Relaxed structures from a DFT study of interstitial Al inside the layer in free-standing monolayer 2H-WSe2

They can include metastable forms and reference structures, such as a clean host or a free molecule. Learned potentials proposed many of the starting structures, and made any amorphous part.

A slab (AlSe72W36, charge +2, net moment 1 μB), relaxed in r2SCAN+rVV10:
109
Lattice="19.7951 0 0 -9.8975 17.143 0 0 0 19" pbc="T T F"
Se -1.673 5.051 7.711
Se 4.791 16.086 7.739
Se 6.582 1.898 7.833
Se 9.895 1.896 7.827
Se 13.212 1.89 7.84
Se -0.015 2.186 7.807
Se 4.943 4.745 7.831
Se 8.243 4.739 7.836
Se 11.55 4.738 7.836
Se 14.854 4.763 7.835
Se 1.652 4.9 7.805
Se 3.315 7.644 7.834
Se 6.599 7.588 7.826
Se 9.896 7.575 7.826
Se 13.193 7.593 7.828
Se -3.323 7.698 7.826
Se 0.015 7.728 7.824
Se 8.24 10.412 7.834
Se 11.559 10.407 7.831
Se -4.935 10.457 7.816
Se -1.647 10.507 7.824
Se 1.648 10.499 7.82
Se 4.947 10.45 7.824
Se -6.536 13.226 7.809
Se 9.911 13.207 7.813
Se -3.283 13.316 7.831
Se -0.007 13.333 7.823
Se 3.267 13.289 7.83
Se 6.574 13.271 7.827
Se -8.06 16.046 7.781
Se -4.877 16.143 7.803
Se 8.141 16.12 7.832
Se -1.651 16.184 7.832
Se 1.607 16.177 7.832
Se 3.229 1.875 7.874
Se 16.584 1.884 7.901
W 9.88 0 9.5
W 18.461 0.914 9.5
W 4.929 2.845 9.5
W 8.243 2.834 9.5
W 11.548 2.833 9.5
W 14.857 2.863 9.5
W 1.643 3.065 9.5
W -1.616 3.395 9.5
W 3.308 5.737 9.5
W 6.587 5.695 9.5
W 9.897 5.685 9.5
W 13.204 5.698 9.5
W -3.312 5.811 9.5
W -0.008 5.845 9.5
W 8.248 8.517 9.5
W 11.544 8.518 9.5
W -1.654 8.627 9.5
W 1.667 8.624 9.5
W 4.968 8.562 9.5
W 14.827 8.586 9.5
W 9.903 11.342 9.5
W -3.3 11.419 9.5
W 0.001 11.443 9.5
W 3.294 11.401 9.5
W 6.586 11.378 9.5
W 13.228 11.358 9.5
W 8.252 14.129 9.5
W 11.617 14.064 9.5
W 4.901 14.24 9.5
W -4.931 14.253 9.5
W -1.644 14.277 9.5
W 1.629 14.269 9.5
Al 10.127 16.142 9.5
W 6.292 16.909 9.5
W -6.469 17.049 9.5
W -3.303 17.132 9.5
W 3.266 17.103 9.5
Se 3.229 1.875 11.126
Se 16.584 1.884 11.099
Se 6.582 1.899 11.167
Se 9.895 1.896 11.174
Se 13.212 1.89 11.16
Se -0.015 2.186 11.193
Se 4.943 4.745 11.169
Se 8.243 4.739 11.164
Se 11.55 4.738 11.164
Se 14.854 4.763 11.165
Se 1.652 4.9 11.195
Se 3.316 7.644 11.166
Se 6.599 7.588 11.174
Se 9.896 7.575 11.174
Se 13.193 7.593 11.172
Se -3.323 7.698 11.174
Se 0.015 7.728 11.176
Se 8.24 10.412 11.166
Se 11.559 10.407 11.169
Se -4.935 10.457 11.184
Se -1.647 10.507 11.176
Se 1.648 10.499 11.18
Se 4.947 10.45 11.176
Se -6.536 13.226 11.191
Se 9.911 13.207 11.187
Se -3.283 13.316 11.169
Se -0.007 13.333 11.177
Se 3.267 13.289 11.17
Se 6.574 13.271 11.172
Se -8.06 16.046 11.219
Se -4.877 16.143 11.197
Se 8.141 16.12 11.168
Se -1.652 16.184 11.168
Se 1.607 16.177 11.169
Se -1.673 5.051 11.289
Se 4.791 16.086 11.262

A slab (AlSe72W36, charge +2, net moment 1 μB), relaxed in r2SCAN+rVV10:
109
Lattice="19.7951 0 0 -9.8975 17.143 0 0 0 19" pbc="T T F"
Se 1.675 5.05 7.711
Se -4.788 16.086 7.737
Se 6.586 1.89 7.84
Se 9.902 1.896 7.827
Se 13.215 1.899 7.832
Se 0.017 2.185 7.806
Se 8.248 4.738 7.836
Se 11.554 4.739 7.836
Se 14.854 4.746 7.831
Se 4.944 4.763 7.835
Se -1.65 4.901 7.803
Se -3.313 7.644 7.834
Se 6.604 7.593 7.828
Se 9.901 7.575 7.826
Se 13.198 7.588 7.825
Se -0.013 7.727 7.824
Se 3.326 7.698 7.826
Se -4.944 10.45 7.824
Se 8.238 10.407 7.83
Se 11.557 10.412 7.832
Se -1.645 10.498 7.82
Se 1.65 10.507 7.824
Se 4.937 10.456 7.816
Se 6.538 13.226 7.807
Se 9.887 13.206 7.81
Se -6.57 13.27 7.825
Se -3.263 13.288 7.83
Se 0.009 13.333 7.823
Se 3.285 13.315 7.831
Se 8.061 16.046 7.777
Se -8.136 16.12 7.829
Se 4.878 16.143 7.801
Se -1.604 16.177 7.831
Se 1.653 16.184 7.832
Se 3.214 1.884 7.9
Se 16.569 1.876 7.873
W 9.917 -0.001 9.5
W 1.337 0.913 9.498
W 8.25 2.833 9.5
W 11.554 2.834 9.5
W 14.867 2.846 9.499
W 4.941 2.863 9.5
W -1.64 3.067 9.499
W 1.619 3.394 9.5
W -3.305 5.736 9.5
W 6.593 5.698 9.5
W 9.9 5.686 9.5
W 13.21 5.695 9.5
W 0.01 5.844 9.5
W 3.315 5.81 9.5
W 8.253 8.518 9.5
W 11.55 8.517 9.499
W -1.665 8.624 9.5
W 1.657 8.627 9.5
W 4.971 8.586 9.5
W 14.829 8.563 9.5
W 9.894 11.343 9.498
W -3.292 11.401 9.5
W 0.001 11.443 9.5
W 3.303 11.419 9.5
W 6.57 11.359 9.499
W 13.212 11.379 9.499
W 8.181 14.065 9.497
W 11.546 14.13 9.497
W -4.898 14.24 9.499
W -1.627 14.269 9.5
W 1.646 14.277 9.5
W 4.934 14.254 9.499
Al 9.671 16.142 9.493
W -6.289 16.908 9.498
W 6.472 17.049 9.497
W -3.263 17.103 9.5
W 3.305 17.132 9.499
Se 3.213 1.883 11.098
Se 16.569 1.875 11.124
Se 6.585 1.889 11.16
Se 9.903 1.896 11.174
Se 13.216 1.898 11.167
Se 0.017 2.184 11.191
Se 8.248 4.738 11.165
Se 11.554 4.739 11.164
Se 14.854 4.745 11.168
Se 4.944 4.762 11.165
Se -1.65 4.9 11.196
Se -3.314 7.643 11.166
Se 6.604 7.593 11.172
Se 9.902 7.576 11.174
Se 13.198 7.588 11.174
Se -0.013 7.727 11.176
Se 3.326 7.697 11.175
Se 8.239 10.408 11.168
Se 11.557 10.413 11.165
Se -4.945 10.45 11.175
Se -1.646 10.498 11.181
Se 1.65 10.507 11.177
Se 4.938 10.457 11.184
Se 6.54 13.227 11.189
Se 9.887 13.208 11.184
Se -6.572 13.271 11.171
Se -3.264 13.288 11.169
Se 0.009 13.333 11.177
Se 3.286 13.316 11.169
Se 8.064 16.048 11.214
Se -8.138 16.12 11.165
Se 4.88 16.143 11.196
Se -1.605 16.177 11.169
Se 1.654 16.184 11.168
Se 1.675 5.049 11.289
Se -4.789 16.086 11.26

A slab (AlSe72W36, charge +2, net moment 3 μB), relaxed in r2SCAN+rVV10:
109
Lattice="19.7951 0 0 -9.8975 17.143 0 0 0 19" pbc="T T F"
Se 0.001 2.105 7.694
Se -6.424 13.232 7.694
Se 6.425 13.232 7.694
Se 3.311 1.934 7.837
Se 6.607 1.909 7.835
Se 9.898 1.909 7.829
Se 13.189 1.909 7.835
Se 16.486 1.934 7.837
Se -1.667 4.813 7.836
Se 1.669 4.813 7.836
Se 4.959 4.772 7.827
Se 8.253 4.759 7.829
Se 11.544 4.759 7.829
Se 14.837 4.771 7.827
Se -3.291 7.623 7.822
Se 0.001 7.632 7.826
Se 3.292 7.623 7.822
Se 6.595 7.605 7.827
Se 9.898 7.609 7.835
Se 13.201 7.605 7.827
Se -4.912 10.433 7.836
Se 4.914 10.433 7.836
Se -1.637 10.468 7.826
Se 1.638 10.468 7.826
Se 8.228 10.451 7.837
Se 11.569 10.451 7.837
Se -3.244 13.323 7.836
Se 0 13.324 7.822
Se 3.245 13.323 7.836
Se -4.916 16.184 7.837
Se -1.635 16.193 7.827
Se 1.636 16.193 7.827
Se 4.917 16.184 7.837
Se 9.898 13.29 7.88
Se -8.21 16.211 7.88
Se 8.212 16.211 7.879
W 3.351 0.028 9.5
W 9.898 0.007 9.5
W 16.446 0.028 9.5
W 0.001 0.474 9.5
W -1.634 2.905 9.5
W 1.635 2.905 9.5
W 4.958 2.876 9.5
W 8.254 2.86 9.5
W 11.542 2.86 9.5
W 14.839 2.875 9.5
W 0.001 5.745 9.5
W 3.32 5.74 9.5
W 6.606 5.71 9.5
W 9.898 5.707 9.5
W 13.191 5.71 9.5
W 16.477 5.74 9.5
W 4.937 8.54 9.5
W 14.86 8.54 9.5
W -1.646 8.573 9.5
W 1.647 8.572 9.5
W 8.236 8.554 9.5
W 11.56 8.554 9.5
W -6.548 11.417 9.5
W -3.271 11.412 9.5
W 0.001 11.424 9.5
W 3.272 11.412 9.5
W 6.549 11.417 9.5
W 9.898 11.369 9.5
W -7.836 14.048 9.5
W 7.837 14.048 9.5
W -4.914 14.247 9.5
W 4.915 14.247 9.5
W -1.616 14.289 9.5
W 1.617 14.289 9.5
Al 9.898 15.237 9.502
W -3.278 17.14 9.5
W 3.279 17.14 9.5
Se 9.898 13.289 11.122
Se -8.21 16.212 11.122
Se 8.211 16.211 11.122
Se 3.311 1.935 11.163
Se 6.607 1.909 11.164
Se 9.898 1.909 11.17
Se 13.189 1.909 11.164
Se 16.485 1.935 11.163
Se -1.668 4.814 11.164
Se 1.669 4.814 11.164
Se 4.959 4.772 11.172
Se 8.253 4.759 11.17
Se 11.544 4.759 11.17
Se 14.837 4.772 11.172
Se -3.291 7.623 11.177
Se 0.001 7.633 11.173
Se 3.292 7.623 11.177
Se 6.595 7.604 11.172
Se 9.898 7.609 11.164
Se 13.202 7.604 11.172
Se -4.912 10.433 11.164
Se 4.913 10.433 11.164
Se -1.636 10.468 11.174
Se 1.638 10.468 11.173
Se 8.227 10.45 11.163
Se 11.569 10.45 11.163
Se -3.244 13.322 11.164
Se 0.001 13.324 11.177
Se 3.245 13.322 11.164
Se -4.915 16.184 11.163
Se -1.635 16.193 11.172
Se 1.636 16.193 11.172
Se 4.917 16.184 11.163
Se 0.001 2.106 11.306
Se -6.423 13.232 11.306
Se 6.424 13.232 11.306

A slab (AlSe72W36, net moment 1 μB), relaxed in r2SCAN+rVV10:
109
Lattice="19.7951 0 0 -9.8975 17.143 0 0 0 19" pbc="T T F"
Se 0.003 2.101 7.716
Se -6.421 13.24 7.705
Se 6.412 13.232 7.697
Se 3.312 1.935 7.839
Se 6.605 1.907 7.839
Se 9.899 1.909 7.834
Se 13.194 1.904 7.84
Se 16.487 1.929 7.839
Se -1.667 4.811 7.836
Se 1.668 4.814 7.835
Se 4.96 4.774 7.831
Se 8.253 4.765 7.834
Se 11.544 4.764 7.834
Se 14.837 4.772 7.831
Se -3.293 7.622 7.826
Se -0.002 7.629 7.828
Se 3.291 7.622 7.826
Se 6.596 7.614 7.831
Se 9.897 7.627 7.841
Se 13.199 7.614 7.831
Se -4.909 10.439 7.836
Se 4.903 10.435 7.835
Se -1.636 10.464 7.827
Se 1.631 10.463 7.827
Se 8.222 10.474 7.842
Se 11.569 10.473 7.841
Se -3.238 13.315 7.832
Se -0.001 13.322 7.826
Se 3.235 13.312 7.832
Se -4.919 16.175 7.841
Se -1.637 16.192 7.831
Se 1.64 16.191 7.831
Se 4.925 16.17 7.842
Se 9.899 13.302 7.875
Se -8.204 16.233 7.876
Se 8.219 16.228 7.878
W 3.351 0.031 9.5
W 9.899 0.005 9.5
W 16.453 0.027 9.5
W 0.012 0.429 9.5
W -1.637 2.911 9.5
W 1.639 2.918 9.5
W 4.958 2.879 9.5
W 8.254 2.862 9.5
W 11.545 2.861 9.5
W 14.842 2.875 9.5
W 0.001 5.743 9.5
W 3.317 5.739 9.5
W 6.605 5.717 9.5
W 9.898 5.717 9.5
W 13.192 5.716 9.5
W 16.478 5.738 9.5
W -4.936 8.547 9.5
W 4.933 8.545 9.5
W -1.646 8.57 9.5
W 1.643 8.569 9.5
W 8.231 8.571 9.5
W 11.562 8.571 9.5
W -6.529 11.428 9.5
W -3.265 11.41 9.5
W -0.002 11.419 9.5
W 3.26 11.407 9.5
W 6.519 11.427 9.5
W 9.897 11.387 9.5
W -7.852 14.087 9.5
W 7.836 14.068 9.5
W -4.895 14.225 9.5
W 4.895 14.217 9.5
W -1.62 14.285 9.5
W 1.618 14.284 9.5
Al 9.878 15.188 9.5
W -3.279 17.136 9.5
W 3.284 17.132 9.5
Se 9.899 13.302 11.125
Se -8.204 16.233 11.124
Se 8.219 16.228 11.122
Se 3.312 1.935 11.162
Se 6.605 1.906 11.161
Se 9.899 1.909 11.167
Se 13.194 1.904 11.161
Se 16.487 1.929 11.162
Se -1.667 4.811 11.164
Se 1.668 4.814 11.166
Se 4.96 4.774 11.17
Se 8.253 4.765 11.167
Se 11.544 4.764 11.167
Se 14.837 4.772 11.17
Se -3.293 7.622 11.175
Se -0.002 7.629 11.173
Se 3.291 7.622 11.175
Se 6.596 7.615 11.17
Se 9.897 7.627 11.16
Se 13.199 7.614 11.169
Se -4.909 10.439 11.164
Se 4.903 10.435 11.165
Se -1.636 10.464 11.174
Se 1.631 10.463 11.174
Se 8.222 10.474 11.158
Se 11.569 10.473 11.159
Se -3.239 13.316 11.168
Se -0.001 13.322 11.174
Se 3.235 13.312 11.168
Se -4.919 16.175 11.159
Se -1.637 16.192 11.169
Se 1.64 16.191 11.169
Se 4.925 16.17 11.158
Se 0.003 2.1 11.284
Se -6.421 13.24 11.294
Se 6.412 13.232 11.303

A slab (AlSe72W36, net moment 1 μB), relaxed in r2SCAN+rVV10:
109
Lattice="19.7951 0 0 -9.8975 17.143 0 0 0 19" pbc="T T F"
Se 0.131 2.455 7.373
Se -1.673 5.018 7.729
Se 16.695 1.779 7.834
Se 13.247 1.866 7.848
Se 14.874 4.75 7.836
Se 1.713 4.938 7.836
Se 3.341 1.858 7.866
Se 6.605 1.899 7.884
Se 9.912 1.89 7.867
Se 11.559 4.749 7.868
Se 4.966 4.781 7.889
Se 8.257 4.756 7.892
Se 6.605 7.616 7.945
Se 9.896 7.609 7.93
Se 13.191 7.626 7.894
Se -3.324 7.706 7.876
Se 0.014 7.735 7.87
Se 3.319 7.671 7.915
Se -4.983 10.514 7.924
Se -1.668 10.528 7.905
Se 1.651 10.51 7.93
Se -0.014 13.339 7.912
Se -3.345 13.351 7.935
Se 8.034 15.835 7.861
Se 4.902 16.098 7.901
Se -4.999 16.173 7.937
Se -1.663 16.179 7.883
Se 1.646 16.163 7.895
Se 4.944 10.45 7.972
Se 8.249 10.443 8.006
Se 11.525 10.463 7.983
Se 6.57 13.216 8.036
Se 3.296 13.299 7.954
Se -6.685 13.362 8.007
Se 9.885 13.276 8.098
Se -8.489 16.313 8.233
W 19.053 0.671 8.741
W 1.66 2.944 9.39
W -1.564 3.175 9.375
W 8.267 2.846 9.543
W 11.586 2.832 9.516
W 14.925 2.824 9.481
W 4.945 2.869 9.538
W 13.225 5.691 9.521
W -3.292 5.77 9.504
W -0.022 5.812 9.489
W -0.004 17.138 9.541
W 3.342 0.03 9.646
W 6.609 5.693 9.575
W 9.915 5.683 9.56
W 3.322 5.759 9.558
W 4.943 8.548 9.622
W 8.254 8.521 9.63
W 11.557 8.527 9.602
W -1.656 8.619 9.554
W 1.653 8.605 9.581
W 14.832 8.591 9.565
W -3.317 11.441 9.589
W -0.017 11.447 9.587
W 3.283 11.41 9.628
W 13.192 11.412 9.635
W 4.91 14.242 9.648
W -4.98 14.287 9.627
W -1.662 14.296 9.574
W 1.633 14.275 9.587
W 6.53 16.971 9.581
W -3.295 17.136 9.554
W 3.301 17.124 9.551
W 6.565 11.335 9.682
W 9.893 11.349 9.704
W 8.186 14.095 9.775
W 11.524 14.199 9.789
Al 9.867 16.22 10.53
Se -0.038 1.859 10.859
Se 16.639 1.927 11.062
Se 1.616 4.774 11.139
Se 6.601 1.913 11.203
Se 9.932 1.902 11.196
Se 13.273 1.917 11.17
Se 3.246 1.976 11.176
Se 8.269 4.726 11.225
Se 11.592 4.721 11.192
Se 14.891 4.716 11.152
Se 4.946 4.751 11.226
Se -1.642 4.864 11.199
Se -3.305 7.636 11.207
Se 13.227 7.559 11.229
Se -0.011 7.652 11.215
Se -1.664 10.49 11.248
Se -1.642 16.208 11.223
Se 1.635 16.205 11.22
Se 9.921 7.548 11.265
Se 3.274 7.609 11.265
Se 6.595 7.56 11.276
Se 4.894 10.411 11.321
Se 8.231 10.374 11.344
Se 11.584 10.388 11.312
Se -4.936 10.456 11.266
Se 1.613 10.481 11.27
Se -3.295 13.341 11.257
Se -0.024 13.348 11.252
Se 3.241 13.316 11.292
Se -4.881 16.21 11.27
Se 4.862 16.178 11.295
Se 6.483 13.195 11.374
Se 9.886 13.181 11.441
Se -6.548 13.263 11.352
Se 7.877 15.952 11.627
Se -7.933 16.111 11.626

A slab (AlSe72W36, net moment 1 μB), relaxed in r2SCAN+rVV10:
109
Lattice="19.7951 0 0 -9.8975 17.143 0 0 0 19" pbc="T T F"
Se -1.666 5.04 7.723
Se -8.038 16.037 7.739
Se 4.761 16.074 7.737
Se 6.592 1.897 7.835
Se 9.895 1.896 7.831
Se 13.211 1.887 7.842
Se -0.013 2.151 7.824
Se 8.244 4.743 7.834
Se 11.551 4.74 7.839
Se 4.94 4.75 7.836
Se 14.86 4.756 7.84
Se 1.645 4.869 7.827
Se 3.31 7.642 7.829
Se 6.598 7.593 7.832
Se 9.896 7.584 7.83
Se 13.197 7.595 7.83
Se -3.317 7.693 7.828
Se 0.016 7.725 7.82
Se 8.242 10.429 7.836
Se 11.558 10.419 7.833
Se -4.934 10.459 7.82
Se -1.648 10.505 7.823
Se 1.644 10.493 7.823
Se 4.943 10.453 7.827
Se -6.536 13.236 7.815
Se 9.915 13.239 7.822
Se -3.282 13.315 7.829
Se -0.013 13.329 7.825
Se 3.251 13.28 7.825
Se 6.564 13.282 7.836
Se -4.879 16.148 7.817
Se 8.111 16.101 7.833
Se -1.65 16.179 7.827
Se 1.594 16.171 7.832
Se 3.265 1.878 7.86
Se 16.582 1.871 7.898
W 18.422 0.864 9.5
W 4.938 2.842 9.499
W 8.247 2.842 9.499
W 11.551 2.832 9.5
W 14.86 2.852 9.5
W 1.678 2.992 9.5
W -1.603 3.359 9.5
W 6.593 5.695 9.499
W 9.896 5.689 9.499
W 13.207 5.699 9.5
W -3.307 5.809 9.5
W 3.305 5.752 9.499
W -0.024 5.859 9.5
W 8.248 8.531 9.499
W 11.547 8.526 9.499
W -1.648 8.628 9.5
W 1.666 8.616 9.5
W 4.956 8.564 9.499
W 14.832 8.586 9.5
W -3.296 11.42 9.5
W -0.004 11.439 9.5
W 3.287 11.4 9.5
W 6.581 11.385 9.499
W 9.906 11.363 9.499
W 13.228 11.364 9.499
W 8.254 14.149 9.499
W 11.625 14.098 9.499
W -4.922 14.246 9.5
W 4.865 14.236 9.5
W -1.647 14.277 9.5
W 1.622 14.261 9.5
Al 10.237 16.302 9.499
W 6.261 16.886 9.5
W -6.479 17.076 9.5
W -3.281 17.126 9.5
W -0.025 17.136 9.5
W 3.245 17.099 9.5
Se 3.266 1.878 11.14
Se 16.582 1.872 11.102
Se 6.592 1.897 11.164
Se 9.895 1.896 11.168
Se 13.211 1.888 11.159
Se -0.012 2.15 11.175
Se 8.244 4.743 11.165
Se 11.551 4.74 11.16
Se 4.94 4.75 11.162
Se 14.86 4.756 11.16
Se 1.645 4.87 11.172
Se 3.31 7.642 11.17
Se 6.598 7.593 11.167
Se 9.896 7.584 11.168
Se 13.197 7.595 11.169
Se -3.317 7.693 11.171
Se 0.016 7.725 11.179
Se 8.242 10.429 11.162
Se 11.558 10.419 11.166
Se -4.934 10.459 11.18
Se -1.648 10.505 11.176
Se 1.644 10.492 11.177
Se 4.944 10.453 11.172
Se -6.536 13.236 11.184
Se 9.915 13.238 11.177
Se -3.282 13.315 11.171
Se -0.013 13.328 11.175
Se 3.251 13.28 11.175
Se 6.564 13.281 11.163
Se -4.879 16.148 11.183
Se 8.11 16.1 11.166
Se -1.65 16.179 11.173
Se 1.594 16.171 11.168
Se -1.666 5.04 11.277
Se -8.038 16.038 11.26
Se 4.761 16.074 11.263

A slab (AlSe72W36, charge +1, net moment 2 μB), relaxed in r2SCAN+rVV10:
109
Lattice="19.7951 0 0 -9.8975 17.143 0 0 0 19" pbc="T T F"
Se -1.665 5.037 7.716
Se 4.779 16.082 7.738
Se 6.591 1.898 7.834
Se 9.895 1.896 7.83
Se 13.211 1.889 7.84
Se -0.004 2.145 7.819
Se 8.246 4.741 7.833
Se 11.552 4.739 7.838
Se 4.946 4.755 7.834
Se 14.858 4.76 7.837
Se 1.655 4.88 7.814
Se 3.313 7.645 7.829
Se 6.6 7.591 7.829
Se 9.897 7.58 7.829
Se 13.197 7.594 7.829
Se -3.318 7.693 7.828
Se 0.018 7.721 7.824
Se 4.944 10.45 7.826
Se 8.24 10.418 7.834
Se 11.559 10.413 7.833
Se -4.935 10.459 7.819
Se -1.648 10.505 7.824
Se 1.646 10.495 7.822
Se -6.537 13.236 7.807
Se 9.912 13.218 7.818
Se -3.286 13.319 7.832
Se -0.01 13.332 7.825
Se 3.261 13.286 7.829
Se 6.565 13.268 7.826
Se -8.076 16.062 7.772
Se 8.122 16.108 7.834
Se -4.891 16.154 7.814
Se -1.652 16.182 7.827
Se 1.6 16.175 7.832
Se 3.266 1.893 7.861
Se 16.58 1.88 7.901
W 18.444 0.893 9.5
W 8.247 2.841 9.5
W 11.551 2.832 9.5
W 4.941 2.85 9.5
W 14.855 2.86 9.5
W 1.676 3.026 9.5
W -1.603 3.374 9.5
W 6.596 5.696 9.5
W 9.897 5.687 9.5
W 13.207 5.699 9.5
W -3.306 5.806 9.5
W -0.009 5.842 9.5
W 3.308 5.752 9.5
W 8.248 8.524 9.5
W 11.548 8.522 9.5
W -1.65 8.625 9.5
W 1.669 8.618 9.5
W 4.961 8.563 9.5
W 14.83 8.585 9.5
W 9.902 11.349 9.5
W -3.298 11.421 9.5
W -0.001 11.441 9.5
W 3.292 11.401 9.5
W 6.583 11.379 9.5
W 13.227 11.367 9.5
W 8.238 14.127 9.5
W 11.624 14.078 9.499
W 4.892 14.237 9.5
W -4.935 14.253 9.499
W -1.647 14.281 9.5
W 1.627 14.267 9.5
Al 10.133 16.152 9.498
W 6.276 16.905 9.5
W -6.49 17.087 9.499
W -3.289 17.128 9.5
W -0.023 17.138 9.5
W 3.256 17.102 9.5
Se 3.266 1.893 11.138
Se 16.58 1.88 11.099
Se 6.591 1.898 11.166
Se 9.895 1.896 11.17
Se 13.211 1.889 11.16
Se -0.005 2.145 11.182
Se 8.246 4.741 11.166
Se 11.551 4.739 11.162
Se 4.946 4.755 11.165
Se 14.858 4.76 11.163
Se 1.655 4.88 11.186
Se 3.314 7.645 11.171
Se 6.6 7.591 11.17
Se 9.897 7.58 11.171
Se 13.197 7.594 11.171
Se -3.318 7.693 11.172
Se 0.018 7.721 11.176
Se 4.944 10.45 11.174
Se 8.24 10.418 11.166
Se 11.559 10.414 11.167
Se -4.935 10.46 11.18
Se -1.648 10.505 11.176
Se 1.646 10.495 11.177
Se -6.537 13.236 11.192
Se 9.912 13.218 11.181
Se -3.286 13.32 11.167
Se -0.011 13.332 11.175
Se 3.261 13.286 11.17
Se 6.565 13.268 11.174
Se -8.077 16.063 11.226
Se 8.122 16.108 11.165
Se -4.891 16.154 11.185
Se -1.653 16.182 11.172
Se 1.6 16.175 11.168
Se -1.665 5.037 11.284
Se 4.779 16.082 11.262

A slab (AlSe72W36, charge +1), relaxed in r2SCAN+rVV10:
109
Lattice="19.7951 0 0 -9.8975 17.143 0 0 0 19" pbc="T T F"
Se -1.68 5.083 7.715
Se -8.05 15.985 7.727
Se 4.821 16.093 7.747
Se 6.56 1.892 7.841
Se 9.89 1.893 7.83
Se 13.223 1.891 7.841
Se -0.06 2.227 7.752
Se 4.919 4.734 7.834
Se 8.232 4.729 7.834
Se 11.548 4.732 7.839
Se 14.859 4.764 7.837
Se 3.308 7.643 7.827
Se 6.591 7.578 7.832
Se 9.892 7.567 7.829
Se 13.196 7.588 7.829
Se -3.318 7.713 7.828
Se 0.022 7.748 7.814
Se 8.243 10.408 7.834
Se 11.561 10.397 7.831
Se -4.929 10.456 7.817
Se -1.64 10.519 7.823
Se 1.658 10.509 7.824
Se 4.955 10.453 7.828
Se -6.528 13.21 7.809
Se 9.922 13.202 7.817
Se -3.276 13.318 7.829
Se 0.003 13.343 7.825
Se 3.282 13.297 7.828
Se 6.596 13.282 7.832
Se -4.902 16.136 7.819
Se 8.204 16.133 7.84
Se -1.654 16.185 7.83
Se 1.62 16.182 7.836
Se 3.213 1.839 7.858
Se 16.599 1.883 7.909
Se 1.632 4.866 7.854
W 18.508 0.945 9.5
W 4.887 2.829 9.5
W 8.233 2.831 9.5
W 11.551 2.827 9.5
W 1.592 2.944 9.5
W 14.872 2.861 9.5
W -1.594 3.413 9.5
W 6.577 5.677 9.5
W 9.888 5.676 9.5
W 13.205 5.694 9.5
W -3.315 5.828 9.5
W 3.305 5.751 9.5
W -0.037 5.89 9.5
W 8.244 8.512 9.5
W 11.545 8.509 9.5
W -1.641 8.643 9.5
W 1.671 8.628 9.5
W 4.956 8.56 9.5
W 14.829 8.588 9.5
W 9.907 11.335 9.5
W 13.231 11.348 9.5
W -3.293 11.424 9.5
W 3.307 11.413 9.5
W 6.597 11.382 9.5
W 0.008 11.454 9.5
W 8.283 14.147 9.5
W 11.631 14.05 9.499
W -4.929 14.234 9.5
W 4.915 14.246 9.5
W -1.64 14.283 9.5
W 1.645 14.273 9.5
Al 10.22 16.206 9.499
W 6.347 16.904 9.5
W -6.514 17.059 9.499
W -3.306 17.12 9.5
W -0.019 17.14 9.5
W 3.285 17.108 9.5
Se 3.213 1.838 11.141
Se 16.599 1.883 11.091
Se 1.632 4.866 11.146
Se 6.56 1.892 11.158
Se 9.89 1.893 11.169
Se 13.223 1.891 11.158
Se -0.059 2.226 11.248
Se 4.919 4.734 11.166
Se 8.232 4.729 11.165
Se 11.548 4.732 11.161
Se 14.859 4.764 11.163
Se 3.308 7.643 11.172
Se 6.591 7.578 11.167
Se 9.891 7.567 11.171
Se 13.196 7.588 11.171
Se -3.318 7.713 11.172
Se 0.022 7.748 11.185
Se 8.243 10.408 11.166
Se 11.561 10.398 11.168
Se -4.929 10.456 11.183
Se -1.64 10.519 11.177
Se 1.658 10.509 11.176
Se 4.955 10.453 11.172
Se -6.528 13.21 11.19
Se 9.923 13.202 11.182
Se -3.276 13.318 11.17
Se 0.003 13.343 11.175
Se 3.282 13.297 11.171
Se 6.596 13.282 11.167
Se -4.902 16.136 11.18
Se 8.204 16.132 11.159
Se -1.655 16.185 11.169
Se 1.62 16.182 11.164
Se -1.68 5.083 11.285
Se -8.051 15.985 11.271
Se 4.821 16.093 11.252
